Relaxed structures from a DFT study of the etch step (*O)SiCl3 + HCl(g) + H2O(g) → *OH + H2O(g) + SiCl4(g) (HCl breaking the last Si-O back bond, with H2O as the proton's relay; once the site has reacted with 2 HCl) on amorphous SiO2 with 4.1 OH per nm²

They can include metastable forms, forms that only their symmetry keeps from distorting, and reference structures, such as a clean host or a free molecule. Many lattices were held, and may come from another functional. Learned potentials proposed many of the starting structures, and made any amorphous part.

A slab (1 Cl, 11 H, 59 O and 29 Si atoms), relaxed in r2SCAN+rVV10 with the first 34 atoms held:
100
Lattice="12.0481 0 0 -0.1842 12.0409 0 0 0 25" pbc="T T F"
H 6.495 8.504 6
H 1.397 2.37 6.221
H 5.891 4.253 6.189
H 11.44 11.547 6.235
O 0.269 11.591 6.618
O 0.771 2.226 6.933
O 8.161 3.645 7.092
H 10.633 4.226 7.212
Si 6.606 3.958 7.436
Si 6.571 8.685 7.449
Si 0.771 0.764 7.654
O 7.192 10.182 7.744
H 2.94 4.14 7.884
Si 9.444 3.98 8.027
O 5.941 2.668 8.148
O 7.549 7.546 8.092
O 5.076 8.57 8.086
O 2.237 0.405 8.21
O 6.488 5.182 8.481
O 9.145 0.083 8.704
O 11.695 0.874 8.784
O 9.067 5.368 8.81
O 3.884 10.753 8.875
O 9.703 2.679 8.951
Si 7.654 6.183 8.968
Si 7.948 10.878 9.001
Si 3.326 0.06 9.347
Si 10.2 1.178 9.301
Si 4.285 9.267 9.312
O 8.806 9.659 9.647
O 2.968 8.441 9.835
O 6.863 11.426 10.101
O 5.329 9.28 10.562
O 2.308 11.819 10.685
Si 3.011 4.294 9.329
O 3.006 5.891 9.457
O 4.471 1.164 9.658
Si 5.362 2.516 9.667
O 4.38 3.748 9.989
O 1.801 3.591 10.15
O 7.299 6.466 10.513
Si 2.856 7.02 10.57
O 6.524 2.619 10.806
O 10.337 1.1 10.905
Si 9.187 9.474 11.218
O 1.413 6.794 11.28
O 11.722 3.284 11.545
O 10.666 10.018 11.499
O 4.141 7.024 11.574
Si 1.292 3.311 11.666
O 9.002 7.964 11.737
Si 7.089 11.489 11.706
O 9.024 3.171 11.779
Si 10.443 2.371 11.919
Si 4.973 8.393 11.916
Si 7.589 2.437 12.018
Si 7.665 7.067 11.959
Si 2.004 0.284 12.139
O 7.935 0.859 12.074
O 8.16 10.354 12.108
O 1.95 1.919 12.216
O 0.32 11.805 12.365
O 6.408 7.952 12.527
O 1.699 4.573 12.64
Si 1.179 6.12 12.74
O 5.835 11.294 12.705
Si 11.408 10.602 12.809
O 3.973 9.238 12.862
O 7.987 5.908 13.014
O 11.715 6.135 13.339
O 0.218 9.34 13.348
O 2.752 11.612 13.262
O 10.741 1.832 13.402
O 7.064 2.782 13.517
O 1.945 7.175 13.73
O 10.344 11.244 13.88
Si 3.365 10.272 13.956
H 7.921 10.23 14.276
Si 1.144 8.468 14.355
Si 5.947 11.267 14.36
Si 10.298 0.724 14.478
Si 8.49 5.757 14.549
O 9.122 4.272 14.701
O 8.753 1.037 14.843
O 9.683 6.849 14.84
O 6.209 0.739 14.891
Si 7.357 1.87 14.852
Si 11.256 6.523 14.873
O 2.268 9.497 14.88
O 7.151 10.309 14.852
O 4.56 10.688 14.941
H 9.835 4.189 15.351
O 0.097 7.793 15.404
O 7.275 6.006 15.583
H 6.85 6.869 15.581
O 11.254 0.946 15.766
O 11.451 5.256 15.882
H 0.277 5.026 16.205
H 11.209 0.322 16.492
Cl 7.128 2.91 16.561

A slab (2 Cl, 12 H, 59 O and 29 Si atoms), relaxed in r2SCAN+rVV10 with the first 34 atoms held:
102
Lattice="12.0481 0 0 -0.1842 12.0409 0 0 0 25" pbc="T T F"
H 6.495 8.504 6
H 1.397 2.37 6.221
H 5.891 4.253 6.189
H 11.44 11.547 6.235
O 0.269 11.591 6.618
O 0.771 2.226 6.933
O 8.161 3.645 7.092
H 10.633 4.226 7.212
Si 6.606 3.958 7.436
Si 6.571 8.685 7.449
Si 0.771 0.764 7.654
O 7.192 10.182 7.744
H 2.94 4.14 7.884
Si 9.444 3.98 8.027
O 5.941 2.668 8.148
O 7.549 7.546 8.092
O 5.076 8.57 8.086
O 2.237 0.405 8.21
O 6.488 5.182 8.481
O 9.145 0.083 8.704
O 11.695 0.874 8.784
O 9.067 5.368 8.81
O 3.884 10.753 8.875
O 9.703 2.679 8.951
Si 7.654 6.183 8.968
Si 7.948 10.878 9.001
Si 3.326 0.06 9.347
Si 10.2 1.178 9.301
Si 4.285 9.267 9.312
O 8.806 9.659 9.647
O 2.968 8.441 9.835
O 6.863 11.426 10.101
O 5.329 9.28 10.562
O 2.308 11.819 10.685
Si 2.955 4.265 9.35
O 2.966 5.865 9.49
Si 5.35 2.515 9.646
O 4.479 1.149 9.657
O 4.327 3.708 10
O 1.726 3.571 10.184
O 7.354 6.467 10.524
O 6.605 2.634 10.648
Si 2.86 7.019 10.584
O 10.268 1.038 10.906
Si 9.265 9.529 11.198
O 1.445 6.797 11.345
O 10.804 9.926 11.405
O 4.161 7.03 11.568
Si 1.291 3.245 11.726
Si 7.151 11.566 11.709
O 11.729 3.061 11.782
O 9.01 8.05 11.77
O 9.05 3.151 11.892
Si 4.992 8.394 11.911
Si 10.374 2.206 12.035
Si 7.517 2.568 11.99
Si 7.699 7.11 11.952
O 8.35 10.539 12.081
Si 2.065 0.273 12.157
O 7.784 0.981 12.173
O 2.05 1.898 12.252
O 0.372 11.786 12.338
O 6.437 7.987 12.494
O 1.695 4.528 12.664
Si 11.625 10.435 12.696
Si 1.217 6.08 12.784
O 5.964 11.205 12.762
O 4.035 9.234 12.902
O 8.043 6.022 13.071
O 0.57 9.225 13.093
O 6.697 3.235 13.19
O 2.812 11.6 13.279
O 11.744 6.134 13.362
O 10.424 1.507 13.489
O 2.04 7.054 13.818
H 7.206 3.625 13.924
O 10.637 10.892 13.911
Si 3.445 10.282 13.986
H 7.854 9.66 14.067
Si 1.282 8.423 14.317
Si 6.142 11.002 14.378
Si 10.742 0.354 14.564
Si 8.294 6.114 14.673
O 7.114 9.724 14.688
Si 11.3 6.547 14.895
O 9.726 6.844 14.935
O 2.36 9.478 14.909
O 4.659 10.742 14.954
O 6.964 0.258 15.121
O 8.29 4.54 15.081
O 0.097 0.761 15.267
O 0.104 7.897 15.306
H 7.047 7.864 15.343
O 7.144 6.907 15.47
O 9.559 0.307 15.667
O 11.569 5.346 15.948
H 0.402 0.242 16.015
H 8.417 4.244 15.986
H 0.417 5.045 16.111
Si 8.085 0.401 16.276
Cl 7.815 2.19 17.207
Cl 7.678 11.016 17.697

A slab (2 Cl, 12 H, 59 O and 29 Si atoms), relaxed in r2SCAN+rVV10 with the first 34 atoms held:
102
Lattice="12.0481 0 0 -0.1842 12.0409 0 0 0 25" pbc="T T F"
H 6.495 8.504 6
H 1.397 2.37 6.221
H 5.891 4.253 6.189
H 11.44 11.547 6.235
O 0.269 11.591 6.618
O 0.771 2.226 6.933
O 8.161 3.645 7.092
H 10.633 4.226 7.212
Si 6.606 3.958 7.436
Si 6.571 8.685 7.449
Si 0.771 0.764 7.654
O 7.192 10.182 7.744
H 2.94 4.14 7.884
Si 9.444 3.98 8.027
O 5.941 2.668 8.148
O 7.549 7.546 8.092
O 5.076 8.57 8.086
O 2.237 0.405 8.21
O 6.488 5.182 8.481
O 9.145 0.083 8.704
O 11.695 0.874 8.784
O 9.067 5.368 8.81
O 3.884 10.753 8.875
O 9.703 2.679 8.951
Si 7.654 6.183 8.968
Si 7.948 10.878 9.001
Si 3.326 0.06 9.347
Si 10.2 1.178 9.301
Si 4.285 9.267 9.312
O 8.806 9.659 9.647
O 2.968 8.441 9.835
O 6.863 11.426 10.101
O 5.329 9.28 10.562
O 2.308 11.819 10.685
Si 2.939 4.269 9.349
O 2.956 5.868 9.494
Si 5.342 2.522 9.645
O 4.479 1.15 9.658
O 4.307 3.705 9.998
O 1.704 3.584 10.181
O 7.344 6.477 10.52
Si 2.856 7.023 10.587
O 6.583 2.671 10.661
O 10.252 1.035 10.906
Si 9.29 9.536 11.191
O 1.441 6.806 11.351
O 10.848 9.866 11.391
O 4.15 7.038 11.576
Si 1.267 3.253 11.721
Si 7.179 11.543 11.714
O 11.705 3.069 11.782
O 8.992 8.067 11.763
O 9.026 3.132 11.904
Si 7.693 7.124 11.948
Si 4.986 8.402 11.915
Si 10.358 2.201 12.034
Si 7.486 2.574 12.005
O 8.462 10.628 12.04
Si 2.045 0.281 12.145
O 7.685 0.983 12.201
O 2.025 1.905 12.242
O 0.355 11.783 12.3
O 6.419 7.972 12.509
O 1.671 4.531 12.667
Si 11.648 10.412 12.679
Si 1.214 6.089 12.789
O 6.052 11.043 12.782
O 4.026 9.244 12.91
O 8.054 6.015 13.045
O 0.616 9.225 13.089
O 6.698 3.259 13.221
O 2.78 11.61 13.276
O 11.74 6.159 13.362
O 10.413 1.494 13.484
O 2.047 7.046 13.831
O 10.689 10.874 13.915
H 7.234 3.584 13.962
Si 3.439 10.306 13.983
Si 1.306 8.425 14.326
Si 6.17 10.907 14.401
Si 10.805 0.343 14.537
Si 8.322 6.11 14.642
O 7.009 9.563 14.795
Si 11.277 6.593 14.88
O 9.709 6.927 14.907
O 2.377 9.485 14.925
O 4.643 10.817 14.931
O 7.082 0.139 15.102
O 8.439 4.559 15.118
H 6.806 7.673 15.055
O 0.178 0.788 15.183
O 0.117 7.909 15.312
O 7.106 6.824 15.418
O 9.671 0.314 15.697
H 7.448 9.594 15.657
H 9.115 4.307 15.754
H 0.563 0.236 15.868
O 11.462 5.365 15.931
H 0.285 4.988 16.075
Si 8.179 0.37 16.257
Cl 7.82 2.129 17.175
Cl 7.82 10.919 17.65

A slab (2 Cl, 12 H, 59 O and 29 Si atoms), relaxed in r2SCAN+rVV10 with the first 34 atoms held:
102
Lattice="12.0481 0 0 -0.1842 12.0409 0 0 0 25" pbc="T T F"
H 6.495 8.504 6
H 1.397 2.37 6.221
H 5.891 4.253 6.189
H 11.44 11.547 6.235
O 0.269 11.591 6.618
O 0.771 2.226 6.933
O 8.161 3.645 7.092
H 10.633 4.226 7.212
Si 6.606 3.958 7.436
Si 6.571 8.685 7.449
Si 0.771 0.764 7.654
O 7.192 10.182 7.744
H 2.94 4.14 7.884
Si 9.444 3.98 8.027
O 5.941 2.668 8.148
O 7.549 7.546 8.092
O 5.076 8.57 8.086
O 2.237 0.405 8.21
O 6.488 5.182 8.481
O 9.145 0.083 8.704
O 11.695 0.874 8.784
O 9.067 5.368 8.81
O 3.884 10.753 8.875
O 9.703 2.679 8.951
Si 7.654 6.183 8.968
Si 7.948 10.878 9.001
Si 3.326 0.06 9.347
Si 10.2 1.178 9.301
Si 4.285 9.267 9.312
O 8.806 9.659 9.647
O 2.968 8.441 9.835
O 6.863 11.426 10.101
O 5.329 9.28 10.562
O 2.308 11.819 10.685
Si 2.949 4.267 9.35
O 2.974 5.867 9.494
Si 5.347 2.515 9.645
O 4.48 1.148 9.656
O 4.316 3.702 10.001
O 1.711 3.587 10.18
O 7.346 6.462 10.531
O 6.602 2.648 10.643
Si 2.859 7.021 10.586
O 10.258 1.041 10.905
Si 9.275 9.532 11.196
O 1.445 6.802 11.346
O 10.825 9.886 11.398
O 4.156 7.042 11.578
Si 1.274 3.256 11.721
Si 7.164 11.556 11.714
O 11.713 3.073 11.78
O 9.001 8.051 11.763
O 9.036 3.146 11.899
Si 4.977 8.41 11.913
Si 10.364 2.206 12.036
Si 7.5 2.57 11.991
Si 7.709 7.104 11.955
Si 2.041 0.284 12.142
O 8.4 10.579 12.057
O 7.739 0.985 12.187
O 2.034 1.908 12.238
O 0.348 11.794 12.289
O 6.433 7.991 12.506
O 1.688 4.534 12.663
Si 11.638 10.428 12.68
Si 1.219 6.088 12.788
O 5.997 11.132 12.765
O 4.051 9.25 12.931
O 8.031 6.036 13.099
O 0.611 9.239 13.077
O 6.68 3.254 13.183
O 2.772 11.607 13.27
O 11.747 6.148 13.363
O 10.418 1.5 13.485
O 2.045 7.059 13.822
H 7.203 3.615 13.922
H 6.86 8.895 13.938
O 10.68 10.889 13.912
Si 3.435 10.319 13.994
Si 1.296 8.437 14.315
Si 6.152 10.904 14.383
Si 10.812 0.357 14.546
Si 8.329 6.061 14.697
O 6.953 9.522 14.68
Si 11.322 6.556 14.902
O 2.37 9.489 14.92
O 4.63 10.849 14.941
O 8.356 4.471 15.043
O 9.741 6.816 14.958
O 7.127 0.058 15.127
O 0.204 0.787 15.162
O 0.108 7.919 15.297
O 7.178 6.787 15.56
O 9.703 0.327 15.725
H 7.184 7.749 15.655
H 0.542 0.3 15.916
H 8.455 4.158 15.947
O 11.621 5.36 15.953
H 0.477 5.093 16.131
Si 8.214 0.273 16.295
Cl 7.786 2.037 17.221
Cl 7.901 10.842 17.679

A slab (3 Cl, 13 H, 59 O and 29 Si atoms), relaxed in r2SCAN+rVV10 with the first 34 atoms held:
104
Lattice="12.0481 0 0 -0.1842 12.0409 0 0 0 25" pbc="T T F"
H 6.495 8.504 6
H 1.397 2.37 6.221
H 5.891 4.253 6.189
H 11.44 11.547 6.235
O 0.269 11.591 6.618
O 0.771 2.226 6.933
O 8.161 3.645 7.092
H 10.633 4.226 7.212
Si 6.606 3.958 7.436
Si 6.571 8.685 7.449
Si 0.771 0.764 7.654
O 7.192 10.182 7.744
H 2.94 4.14 7.884
Si 9.444 3.98 8.027
O 5.941 2.668 8.148
O 7.549 7.546 8.092
O 5.076 8.57 8.086
O 2.237 0.405 8.21
O 6.488 5.182 8.481
O 9.145 0.083 8.704
O 11.695 0.874 8.784
O 9.067 5.368 8.81
O 3.884 10.753 8.875
O 9.703 2.679 8.951
Si 7.654 6.183 8.968
Si 7.948 10.878 9.001
Si 3.326 0.06 9.347
Si 10.2 1.178 9.301
Si 4.285 9.267 9.312
O 8.806 9.659 9.647
O 2.968 8.441 9.835
O 6.863 11.426 10.101
O 5.329 9.28 10.562
O 2.308 11.819 10.685
Si 2.943 4.267 9.351
O 2.964 5.865 9.495
Si 5.346 2.52 9.648
O 4.482 1.15 9.66
O 4.313 3.705 10.001
O 1.712 3.575 10.188
O 7.344 6.469 10.527
Si 2.87 7.022 10.59
O 6.584 2.676 10.679
O 10.267 1.043 10.906
Si 9.27 9.523 11.196
O 1.456 6.797 11.354
O 10.822 9.89 11.382
O 4.174 7.036 11.569
Si 1.285 3.243 11.731
Si 7.149 11.53 11.711
O 11.724 3.056 11.812
O 9.014 8.04 11.754
O 9.045 3.147 11.914
Si 4.99 8.412 11.92
Si 10.371 2.193 12.048
Si 7.524 2.545 11.993
Si 7.687 7.133 11.952
O 7.769 0.963 12.147
O 8.385 10.556 12.063
Si 2.058 0.271 12.153
O 2.045 1.896 12.25
O 0.364 11.776 12.311
O 6.439 8.024 12.505
O 1.697 4.522 12.669
Si 11.651 10.401 12.662
O 5.956 11.173 12.75
Si 1.223 6.076 12.789
O 4.004 9.234 12.894
O 8.005 6.044 13.086
O 0.611 9.206 13.061
O 6.742 3.093 13.298
O 2.794 11.603 13.282
O 11.745 6.131 13.356
O 10.398 1.471 13.495
O 2.045 7.037 13.835
H 7.214 3.669 13.933
O 10.681 10.849 13.897
Si 3.446 10.288 13.988
H 6.52 1.503 14.35
Si 1.296 8.418 14.313
Si 6.09 11.277 14.399
Si 10.809 0.311 14.529
Si 8.238 6.234 14.686
O 6.638 0.716 14.909
Si 11.305 6.544 14.888
O 9.73 6.818 14.949
O 2.36 9.481 14.913
O 4.647 10.771 14.942
O 7.191 10.217 14.976
H 8.08 10.576 15.089
O 0.172 0.772 15.183
O 8.042 4.696 15.191
O 0.098 7.904 15.288
H 7.178 8.157 15.252
O 7.168 7.198 15.4
O 9.648 0.185 15.684
H 0.553 0.236 15.885
O 11.587 5.344 15.942
H 8.325 4.402 16.061
H 0.44 5.06 16.114
Si 9.536 0.657 17.221
Cl 9.751 2.674 17.358
Cl 7.78 0.078 17.999
Cl 10.865 11.847 18.285

A slab (3 Cl, 13 H, 59 O and 29 Si atoms), relaxed in r2SCAN+rVV10 with the first 34 atoms held:
104
Lattice="12.0481 0 0 -0.1842 12.0409 0 0 0 25" pbc="T T F"
H 6.495 8.504 6
H 1.397 2.37 6.221
H 5.891 4.253 6.189
H 11.44 11.547 6.235
O 0.269 11.591 6.618
O 0.771 2.226 6.933
O 8.161 3.645 7.092
H 10.633 4.226 7.212
Si 6.606 3.958 7.436
Si 6.571 8.685 7.449
Si 0.771 0.764 7.654
O 7.192 10.182 7.744
H 2.94 4.14 7.884
Si 9.444 3.98 8.027
O 5.941 2.668 8.148
O 7.549 7.546 8.092
O 5.076 8.57 8.086
O 2.237 0.405 8.21
O 6.488 5.182 8.481
O 9.145 0.083 8.704
O 11.695 0.874 8.784
O 9.067 5.368 8.81
O 3.884 10.753 8.875
O 9.703 2.679 8.951
Si 7.654 6.183 8.968
Si 7.948 10.878 9.001
Si 3.326 0.06 9.347
Si 10.2 1.178 9.301
Si 4.285 9.267 9.312
O 8.806 9.659 9.647
O 2.968 8.441 9.835
O 6.863 11.426 10.101
O 5.329 9.28 10.562
O 2.308 11.819 10.685
Si 2.94 4.267 9.352
O 2.96 5.864 9.498
Si 5.344 2.521 9.647
O 4.481 1.15 9.66
O 4.311 3.704 10.001
O 1.709 3.569 10.186
O 7.349 6.467 10.529
Si 2.869 7.022 10.592
O 6.584 2.678 10.673
O 10.265 1.043 10.907
Si 9.271 9.525 11.196
O 1.456 6.796 11.357
O 10.824 9.887 11.385
O 4.173 7.036 11.57
Si 1.282 3.242 11.73
Si 7.149 11.532 11.711
O 11.72 3.052 11.82
O 9.012 8.042 11.757
O 9.041 3.152 11.91
Si 4.99 8.414 11.921
Si 10.362 2.194 12.048
Si 7.52 2.549 11.989
Si 7.689 7.132 11.954
O 7.766 0.968 12.145
O 8.389 10.563 12.061
Si 2.057 0.266 12.154
O 2.037 1.894 12.26
O 0.361 11.777 12.303
O 6.439 8.02 12.506
O 1.694 4.52 12.668
Si 11.653 10.402 12.664
O 5.957 11.173 12.748
Si 1.22 6.075 12.791
O 4.006 9.237 12.894
O 8.012 6.045 13.091
O 0.615 9.21 13.063
O 6.729 3.105 13.285
O 11.738 6.131 13.349
O 2.795 11.601 13.28
O 10.377 1.479 13.501
O 2.039 7.035 13.838
H 7.195 3.673 13.931
O 10.682 10.852 13.896
Si 3.447 10.289 13.993
H 6.488 1.527 14.322
Si 1.299 8.424 14.316
Si 6.085 11.295 14.398
Si 10.801 0.307 14.528
Si 8.242 6.225 14.692
O 6.604 0.747 14.89
Si 11.334 6.536 14.892
O 2.372 9.47 14.916
O 4.65 10.772 14.941
O 9.751 6.746 14.974
O 7.204 10.262 14.985
H 8.075 10.651 15.139
O 0.192 0.635 15.202
O 7.998 4.694 15.203
H 7.219 8.178 15.246
O 0.097 7.912 15.289
H 0.433 1.552 15.353
O 7.199 7.221 15.402
O 9.644 0.189 15.688
O 11.741 5.344 15.921
H 8.281 4.399 16.073
H 0.492 5.464 16.439
Si 9.566 0.718 17.212
Cl 10.014 2.712 17.227
Cl 7.725 0.413 17.955
Cl 10.735 11.798 18.365

A slab (3 Cl, 13 H, 59 O and 29 Si atoms), relaxed in r2SCAN+rVV10 with the first 34 atoms held:
104
Lattice="12.0481 0 0 -0.1842 12.0409 0 0 0 30" pbc="T T F"
H 6.495 8.504 6
H 1.397 2.37 6.221
H 5.891 4.253 6.189
H 11.44 11.547 6.235
O 0.269 11.591 6.618
O 0.771 2.226 6.933
O 8.161 3.645 7.092
H 10.633 4.226 7.212
Si 6.606 3.958 7.436
Si 6.571 8.685 7.449
Si 0.771 0.764 7.654
O 7.192 10.182 7.744
H 2.94 4.14 7.884
Si 9.444 3.98 8.027
O 5.941 2.668 8.148
O 7.549 7.546 8.092
O 5.076 8.57 8.086
O 2.237 0.405 8.21
O 6.488 5.182 8.481
O 9.145 0.083 8.704
O 11.695 0.874 8.784
O 9.067 5.368 8.81
O 3.884 10.753 8.875
O 9.703 2.679 8.951
Si 7.654 6.183 8.968
Si 7.948 10.878 9.001
Si 3.326 0.06 9.346
Si 10.2 1.178 9.301
Si 4.285 9.267 9.312
O 8.806 9.659 9.647
O 2.968 8.441 9.835
O 6.863 11.426 10.101
O 5.329 9.28 10.562
O 2.308 11.819 10.685
Si 2.943 4.268 9.352
O 2.967 5.866 9.496
Si 5.346 2.52 9.648
O 4.483 1.149 9.66
O 4.312 3.703 10.001
O 1.711 3.578 10.188
O 7.345 6.47 10.527
Si 2.87 7.022 10.591
O 6.584 2.676 10.679
O 10.267 1.042 10.906
Si 9.271 9.524 11.196
O 1.456 6.797 11.354
O 10.824 9.891 11.38
O 4.173 7.037 11.571
Si 1.285 3.245 11.732
Si 7.149 11.53 11.711
O 11.723 3.054 11.813
O 9.014 8.041 11.755
O 9.046 3.147 11.913
Si 4.99 8.413 11.92
Si 10.371 2.192 12.048
Si 7.525 2.546 11.993
Si 7.687 7.134 11.951
O 7.77 0.964 12.146
O 8.386 10.558 12.063
Si 2.058 0.273 12.152
O 2.046 1.897 12.248
O 0.364 11.779 12.311
O 6.44 8.026 12.504
O 1.695 4.524 12.671
Si 11.652 10.402 12.66
O 5.956 11.174 12.75
Si 1.222 6.078 12.79
O 4.005 9.237 12.895
O 8.003 6.045 13.087
O 0.615 9.21 13.057
O 6.744 3.093 13.299
O 2.795 11.606 13.281
O 11.744 6.134 13.356
O 10.396 1.469 13.495
O 2.045 7.039 13.835
H 7.214 3.673 13.931
O 10.681 10.847 13.895
Si 3.447 10.291 13.987
H 6.522 1.506 14.348
Si 1.297 8.422 14.311
Si 6.09 11.279 14.399
Si 10.805 0.308 14.53
Si 8.236 6.242 14.686
O 6.638 0.719 14.907
Si 11.302 6.552 14.887
O 9.727 6.83 14.943
O 2.36 9.483 14.913
O 4.647 10.774 14.942
O 7.191 10.22 14.975
H 8.079 10.583 15.096
O 0.166 0.769 15.19
O 8.042 4.705 15.197
H 7.178 8.166 15.249
O 0.096 7.912 15.285
O 7.165 7.207 15.396
O 9.639 0.179 15.68
H 0.542 0.235 15.896
O 11.58 5.356 15.946
H 8.315 4.42 16.073
H 0.431 5.069 16.12
Si 9.523 0.651 17.216
Cl 9.738 2.669 17.352
Cl 7.766 0.069 17.991
Cl 10.85 11.842 18.283

A slab (4 Cl, 16 H, 60 O and 29 Si atoms), relaxed in r2SCAN+rVV10 with the first 34 atoms held:
109
Lattice="12.0481 0 0 -0.1842 12.0409 0 0 0 30" pbc="T T F"
H 6.495 8.504 6
H 1.397 2.37 6.221
H 5.891 4.253 6.189
H 11.44 11.547 6.235
O 0.269 11.591 6.618
O 0.771 2.226 6.933
O 8.161 3.645 7.092
H 10.633 4.226 7.212
Si 6.606 3.958 7.436
Si 6.571 8.685 7.449
Si 0.771 0.764 7.654
O 7.192 10.182 7.744
H 2.94 4.14 7.884
Si 9.444 3.98 8.027
O 5.941 2.668 8.148
O 7.549 7.546 8.092
O 5.076 8.57 8.086
O 2.237 0.405 8.21
O 6.488 5.182 8.481
O 9.145 0.083 8.704
O 11.695 0.874 8.784
O 9.067 5.368 8.81
O 3.884 10.753 8.875
O 9.703 2.679 8.951
Si 7.654 6.183 8.968
Si 7.948 10.878 9.001
Si 3.326 0.06 9.346
Si 10.2 1.178 9.301
Si 4.285 9.267 9.312
O 8.806 9.659 9.647
O 2.968 8.441 9.835
O 6.863 11.426 10.101
O 5.329 9.28 10.562
O 2.308 11.819 10.685
Si 2.961 4.265 9.349
O 2.979 5.864 9.485
Si 5.349 2.51 9.641
O 4.479 1.149 9.654
O 4.332 3.705 10.006
O 1.731 3.566 10.177
O 7.355 6.453 10.537
O 6.616 2.622 10.633
Si 2.871 7.018 10.581
O 10.264 1.04 10.908
Si 9.196 9.523 11.222
O 1.45 6.788 11.33
O 10.725 9.947 11.446
O 4.168 7.029 11.565
Si 1.299 3.24 11.719
Si 7.091 11.563 11.711
O 11.737 3.058 11.787
O 9.003 8.025 11.765
O 9.063 3.152 11.893
Si 4.993 8.4 11.923
Si 10.386 2.198 12.041
Si 7.546 2.544 11.952
Si 7.693 7.099 11.976
Si 2.034 0.27 12.141
O 8.235 10.488 12.101
O 7.803 0.967 12.178
O 0.318 11.818 12.24
O 2.048 1.895 12.256
O 6.431 7.976 12.522
O 5.778 11.354 12.632
O 1.706 4.521 12.655
Si 11.63 10.455 12.666
Si 1.206 6.066 12.76
O 4.018 9.215 12.913
O 0.606 9.257 13.02
O 8.054 6.004 13.097
O 6.719 3.209 13.17
O 11.715 6.109 13.295
O 2.72 11.545 13.258
O 10.423 1.514 13.509
O 1.988 7.046 13.818
H 7.261 3.618 13.888
H 5.779 2.044 13.996
Si 3.405 10.263 13.986
O 10.741 10.918 13.966
Si 5.672 11.834 14.211
Si 1.251 8.441 14.273
O 5.319 1.287 14.415
Si 10.953 0.404 14.557
H 8.126 10.006 14.572
Si 8.323 5.954 14.694
O 7.155 11.534 14.822
Si 11.38 6.488 14.86
O 2.341 9.442 14.915
H 9.513 9.402 14.867
O 4.589 10.841 14.907
O 0.432 0.688 15.023
O 8.233 4.348 15.011
O 9.795 6.53 15.046
O 8.566 9.222 14.967
O 0.001 7.956 15.204
H 0.69 1.569 15.304
O 7.209 6.691 15.591
H 7.3 7.649 15.661
O 9.957 0.393 15.85
O -0.01 5.381 15.849
H 7.247 11.598 15.785
H 8.203 4.052 15.927
H 0.727 5.664 16.395
H 8.166 9.565 16.462
Cl 10.751 3 17.049
Si 9.735 1.247 17.192
Cl 7.758 1.709 17.353
Cl 7.606 9.953 17.627
Cl 10.357 0.247 18.819

A slab (4 Cl, 16 H, 60 O and 29 Si atoms), relaxed in r2SCAN+rVV10 with the first 34 atoms held:
109
Lattice="12.0481 0 0 -0.1842 12.0409 0 0 0 30" pbc="T T F"
H 6.495 8.504 6
H 1.397 2.37 6.221
H 5.891 4.253 6.189
H 11.44 11.547 6.235
O 0.269 11.591 6.618
O 0.771 2.226 6.933
O 8.161 3.645 7.092
H 10.633 4.226 7.212
Si 6.606 3.958 7.436
Si 6.571 8.685 7.449
Si 0.771 0.764 7.654
O 7.192 10.182 7.744
H 2.94 4.14 7.884
Si 9.444 3.98 8.027
O 5.941 2.668 8.148
O 7.549 7.546 8.092
O 5.076 8.57 8.086
O 2.237 0.405 8.21
O 6.488 5.182 8.481
O 9.145 0.083 8.704
O 11.695 0.874 8.784
O 9.067 5.368 8.81
O 3.884 10.753 8.875
O 9.703 2.679 8.951
Si 7.654 6.183 8.968
Si 7.948 10.878 9.001
Si 3.326 0.06 9.346
Si 10.2 1.178 9.301
Si 4.285 9.267 9.312
O 8.806 9.659 9.647
O 2.968 8.441 9.835
O 6.863 11.426 10.101
O 5.329 9.28 10.562
O 2.308 11.819 10.685
Si 2.927 4.27 9.352
O 2.963 5.867 9.502
Si 5.34 2.523 9.65
O 4.484 1.147 9.658
O 4.291 3.695 10
O 1.68 3.599 10.186
O 7.358 6.473 10.529
Si 2.87 7.026 10.594
O 6.566 2.695 10.69
O 10.254 1.044 10.906
Si 9.27 9.528 11.195
O 1.453 6.816 11.354
O 10.82 9.909 11.371
O 4.163 7.044 11.584
Si 1.263 3.258 11.731
Si 7.147 11.52 11.712
O 11.706 3.04 11.841
O 9.016 8.05 11.769
O 9.019 3.139 11.931
Si 4.989 8.419 11.927
Si 7.491 2.541 12.016
Si 7.696 7.127 11.961
Si 2.058 0.303 12.139
O 7.738 0.958 12.136
Si 10.342 2.186 12.055
O 8.403 10.57 12.068
O 2.059 1.927 12.237
O 0.344 11.846 12.246
O 6.433 8.001 12.507
Si 11.678 10.453 12.612
O 1.661 4.541 12.672
O 5.97 11.107 12.745
Si 1.185 6.092 12.776
O 4.006 9.242 12.91
O 0.674 9.274 12.966
O 8.036 6.034 13.084
O 6.718 3.053 13.331
O 11.689 6.164 13.293
O 2.772 11.617 13.266
O 10.342 1.439 13.497
O 1.961 7.053 13.865
O 10.777 10.892 13.905
H 7.196 3.608 13.988
Si 3.431 10.317 13.984
Si 1.261 8.486 14.26
Si 6.138 11.084 14.395
Si 10.953 0.368 14.519
H 6.76 1.25 14.517
Si 8.243 6.095 14.698
Si 11.327 6.555 14.846
O 6.986 0.406 14.939
O 2.338 9.501 14.902
O 7.022 9.813 14.883
O 4.627 10.824 14.929
O 0.397 0.675 15.049
O 9.745 6.643 15.029
H 7.961 9.909 15.098
O 8.049 4.553 15.165
H 6.991 7.937 15.172
O -0.049 8.051 15.159
O 7.163 7.018 15.442
H 0.49 1.442 15.626
H 8.672 4.095 15.749
H 10.424 9.157 15.702
O 9.904 0.083 15.841
O 11.908 5.477 15.898
O 9.618 9.616 16.004
H 9.639 11.081 15.972
H 0.777 5.522 16.177
Cl 10.469 2.727 16.317
H 9.401 9.322 16.899
Si 9.433 1.002 17.305
Cl 7.803 2.228 17.639
Cl 8.147 11.301 17.951
Cl 10.896 0.847 18.739
